Relaxed structures: C2/c BiO2(100) on Pmc21 InGaN2(010) [wurtzite (10-10)]

2 cells of BiO2(100) on 3 of InGaN2(010), with [001] along [001]; the film is strained by −2.0% and −3.0% in the plane and +2.4% along its normal. The learned potential PET-MAD placed the film on the substrate, for up to three pairs of terminations. DFT then relaxed up to 6 Å on each side of the interface, with the rest of the substrate held and the rest of the film rigid, and the same atoms of each slab alone.

The strained slab of C2/c BiO2(100) alone (32 Bi and 64 O atoms), relaxed in r2SCAN+rVV10:
96
Lattice="0 5.4497 0 -10.0234 0 0 0 0 35.84" pbc="T T F"
Bi -5.484 5.233 6.555
Bi -0.472 5.233 6.555
O -8.649 0.605 7.095
O -3.638 0.605 7.095
O -9.578 3.402 7.051
O -4.566 3.402 7.051
O -6.843 4.092 8.075
O -1.831 4.093 8.075
O -6.118 1.137 8.218
O -1.107 1.137 8.218
Bi -5.266 2.929 8.915
Bi -0.255 2.929 8.915
Bi -7.889 0.23 8.968
Bi -2.877 0.23 8.968
O -8.635 1.975 9.789
O -3.623 1.975 9.789
O -9.466 4.63 9.842
O -4.454 4.63 9.842
O -6.106 2.481 10.774
O -1.094 2.48 10.774
O -7.044 5.215 10.824
O -2.032 5.215 10.824
Bi -5.386 0.622 11.919
Bi -0.374 0.622 11.919
Bi -7.748 3.344 11.919
Bi -2.736 3.344 11.919
O -7.018 1.491 13.039
O -2.006 1.491 13.039
O -6.116 4.215 13.04
O -1.104 4.215 13.04
O -9.45 2.053 14.067
O -4.439 2.053 14.067
O -8.692 4.777 14.069
O -3.68 4.777 14.069
Bi -7.818 1.023 14.919
Bi -2.807 1.023 14.919
Bi -5.314 3.747 14.92
Bi -0.302 3.747 14.92
O -6.947 2.719 15.771
O -1.935 2.719 15.771
O -6.188 5.443 15.773
O -1.177 5.443 15.773
O -8.62 0.554 16.797
O -3.609 0.554 16.797
O -9.528 3.28 16.803
O -4.516 3.28 16.803
Bi -5.242 1.422 17.92
Bi -0.23 1.422 17.92
Bi -7.892 4.149 17.92
Bi -2.88 4.149 17.92
O -8.622 2.292 19.042
O -3.61 2.292 19.042
O -9.524 5.018 19.041
O -4.512 5.018 19.041
O -6.944 0.131 20.068
O -1.933 0.131 20.068
O -6.186 2.854 20.071
O -1.174 2.854 20.071
Bi -7.82 1.825 20.921
Bi -2.808 1.825 20.921
Bi -5.312 4.55 20.921
Bi -0.301 4.55 20.921
O -9.453 0.796 21.772
O -4.441 0.796 21.772
O -8.694 3.52 21.774
O -3.682 3.52 21.774
O -7.022 1.357 22.805
O -2.01 1.357 22.805
O -6.114 4.082 22.799
O -1.103 4.082 22.799
Bi -5.386 2.226 23.922
Bi -0.374 2.226 23.922
Bi -7.748 4.949 23.922
Bi -2.736 4.949 23.922
O -6.087 0.352 25.026
O -1.075 0.352 25.026
O -7.029 3.088 25.072
O -2.017 3.088 25.072
O -8.676 0.929 25.991
O -3.664 0.929 25.991
O -9.512 3.576 26.066
O -4.5 3.576 26.066
Bi -7.856 2.625 26.928
Bi -2.845 2.625 26.928
Bi -5.24 5.332 26.879
Bi -0.229 5.332 26.879
O -7.029 4.437 27.618
O -2.017 4.437 27.618
O -6.275 1.476 27.778
O -1.264 1.476 27.778
O -8.56 2.159 28.801
O -3.549 2.159 28.801
O -9.504 4.966 28.769
O -4.493 4.966 28.769
Bi -7.638 0.326 29.307
Bi -2.627 0.326 29.307

The interface (32 Bi, 24 Ga, 24 In, 48 N and 64 O atoms), relaxed in r2SCAN+rVV10:
192
Lattice="0 5.4497 0 -10.0234 0 0 0 0 60.48" pbc="T T F"
N -8.353 3.511 6.684
N -5.012 3.511 6.684
N -1.671 3.511 6.684
Ga -8.356 5.277 7.05
Ga -5.015 5.277 7.05
Ga -1.673 5.277 7.05
N -6.685 0.595 7.633
N -3.344 0.595 7.633
N -0.003 0.595 7.633
In -6.681 2.744 7.631
In -3.34 2.744 7.631
In 0.001 2.744 7.631
N -6.684 3.261 9.795
N -3.343 3.261 9.795
N -0.002 3.261 9.795
In -6.685 5.421 9.785
In -3.344 5.421 9.785
In -0.003 5.421 9.785
Ga -8.354 2.728 10.697
Ga -5.013 2.728 10.697
Ga -1.671 2.728 10.697
N -8.355 0.78 10.807
N -5.014 0.78 10.807
N -1.673 0.78 10.807
N -8.353 3.499 12.486
N -5.012 3.499 12.486
N -1.671 3.499 12.486
Ga -8.353 5.442 12.585
Ga -5.012 5.442 12.585
Ga -1.671 5.442 12.585
N -6.682 0.553 13.494
N -3.341 0.553 13.494
N 0 0.553 13.494
In -6.682 2.724 13.56
In -3.341 2.724 13.56
In 0 2.724 13.56
N -6.682 3.278 15.649
N -3.341 3.278 15.649
N 0 3.278 15.649
In -6.682 5.449 15.583
In -3.341 5.449 15.583
In 0 5.449 15.583
Ga -8.353 2.717 16.558
Ga -5.012 2.717 16.558
Ga -1.671 2.717 16.558
N -8.353 0.774 16.657
N -5.012 0.774 16.657
N -1.671 0.774 16.657
N -8.353 3.499 18.335
N -5.012 3.499 18.335
N -1.671 3.499 18.335
Ga -8.353 5.442 18.433
Ga -5.012 5.442 18.433
Ga -1.671 5.442 18.433
N -6.682 0.553 19.342
N -3.341 0.553 19.342
N 0 0.553 19.342
In -6.682 2.724 19.408
In -3.341 2.724 19.408
In 0 2.724 19.408
In -6.682 5.449 21.432
In -3.341 5.449 21.432
In 0 5.449 21.432
N -6.682 3.278 21.498
N -3.341 3.278 21.498
N 0 3.278 21.498
Ga -8.353 2.717 22.407
Ga -5.012 2.717 22.407
Ga -1.671 2.717 22.407
N -8.353 0.774 22.505
N -5.012 0.774 22.505
N -1.671 0.774 22.505
N -8.38 3.499 24.187
N -5.02 3.502 24.172
N -1.639 3.504 24.179
Ga -8.365 5.447 24.301
Ga -5.029 5.444 24.273
Ga -1.643 5.447 24.276
N -3.331 0.566 25.109
N -6.69 0.543 25.195
N -0.005 0.549 25.242
In -6.701 2.708 25.216
In -3.324 2.724 25.195
In -0.002 2.725 25.318
In -3.344 0.016 27.171
N -6.673 3.287 27.31
N -3.338 3.312 27.293
In -6.646 5.441 27.331
In -0.025 0.002 27.377
N -0.015 3.284 27.424
Ga -4.999 2.569 27.907
N -8.332 0.796 28.341
N -4.952 0.775 28.281
Ga -8.329 2.718 28.281
Ga -1.707 2.726 28.321
N -1.734 0.793 28.368
O -8.061 3.45 29.932
O -2.018 3.484 29.967
Bi -2.639 0.01 30.3
Bi -8.272 5.429 30.533
O -0.804 0.483 31.322
O -6.306 0.051 31.444
O -4.228 4.039 32.352
O -9.244 4.12 32.47
O -3.492 1.221 32.56
O -8.549 1.296 32.68
Bi -5.287 0.237 33.191
Bi -0.288 0.311 33.306
Bi -2.855 2.977 33.409
Bi -7.812 3.035 33.469
O -6.043 2.052 33.986
O -1.094 2.056 34.106
O -1.87 4.67 34.138
O -6.851 4.668 34.282
O -9.529 5.249 35.208
O -4.486 5.235 35.158
O -8.585 2.553 35.3
O -3.575 2.552 35.281
Bi -7.917 0.671 36.343
Bi -2.905 0.671 36.343
Bi -5.267 3.393 36.343
Bi -0.256 3.393 36.343
O -9.549 1.54 37.464
O -4.537 1.54 37.464
O -8.647 4.264 37.465
O -3.635 4.264 37.465
O -6.97 2.102 38.491
O -1.958 2.102 38.491
O -6.211 4.826 38.494
O -1.199 4.826 38.494
Bi -5.338 1.072 39.344
Bi -0.326 1.072 39.344
Bi -7.845 3.796 39.344
Bi -2.833 3.796 39.344
O -8.719 0.042 40.197
O -3.708 0.042 40.197
O -9.478 2.767 40.195
O -4.466 2.767 40.195
O -6.14 0.603 41.222
O -1.128 0.603 41.222
O -7.047 3.329 41.228
O -2.036 3.329 41.228
Bi -7.773 1.47 42.345
Bi -2.761 1.47 42.345
Bi -5.411 4.198 42.345
Bi -0.4 4.198 42.345
O -6.141 2.341 43.466
O -1.129 2.341 43.466
O -7.043 5.067 43.465
O -2.031 5.067 43.465
O -9.476 0.18 44.493
O -4.464 0.18 44.493
O -8.717 2.903 44.495
O -3.705 2.903 44.495
Bi -5.339 1.873 45.346
Bi -0.327 1.873 45.346
Bi -7.843 4.599 45.345
Bi -2.832 4.599 45.345
O -6.972 0.845 46.197
O -1.96 0.845 46.197
O -6.213 3.569 46.199
O -1.202 3.569 46.199
O -9.553 1.406 47.229
O -4.542 1.406 47.229
O -8.645 4.13 47.223
O -3.634 4.13 47.223
Bi -7.917 2.275 48.346
Bi -2.905 2.275 48.346
Bi -5.267 4.998 48.346
Bi -0.256 4.998 48.346
O -8.618 0.401 49.451
O -3.607 0.401 49.451
O -9.56 3.137 49.496
O -4.548 3.137 49.496
O -6.196 0.978 50.416
O -1.184 0.978 50.416
O -7.031 3.625 50.49
O -2.019 3.625 50.49
Bi -7.771 5.38 51.304
Bi -2.76 5.38 51.304
Bi -5.376 2.674 51.353
Bi -0.364 2.674 51.353
O -9.56 4.486 52.043
O -4.548 4.486 52.043
O -8.806 1.525 52.203
O -3.795 1.525 52.203
O -6.08 2.208 53.225
O -1.068 2.208 53.225
O -7.024 5.015 53.194
O -2.012 5.015 53.194
Bi -5.158 0.375 53.731
Bi -0.146 0.375 53.731
